Relaxed crystal structures

CoAuF6 (I4/m), relaxed in r2SCAN+U:
{"group": "I4/m", "cell": {"a": 5.388, "c": 8.976}, "sites": [["Co", "2a", 0, 0, 0], ["Au", "2b", 0, 0, 0.5], ["F", "4e", 0, 0, 0.1959], ["F", "8h", 0.3299, 0.1826, 0]]}

TlCoF6 (P-1), relaxed in HSE06:
{"group": "P-1", "cell": {"a": 5.346, "b": 5.369, "c": 5.617, "alpha": 62.17, "beta": 61.68, "gamma": 60.69}, "sites": [["Tl", "1a", 0, 0, 0], ["Co", "1h", 0.5, 0.5, 0.5], ["F", "2i", 0.1502, 0.7279, 0.7443], ["F", "2i", 0.2766, 0.6213, 0.2705], ["F", "2i", 0.3767, 0.1506, 0.7315]]}

TlCoF6 (I4/m), relaxed in r2SCAN+U:
{"group": "I4/m", "cell": {"a": 5.56, "c": 8.141}, "sites": [["Co", "2a", 0, 0, 0], ["Tl", "2b", 0, 0, 0.5], ["F", "4e", 0, 0, 0.2271], ["F", "8h", 0.3059, 0.1683, 0]]}
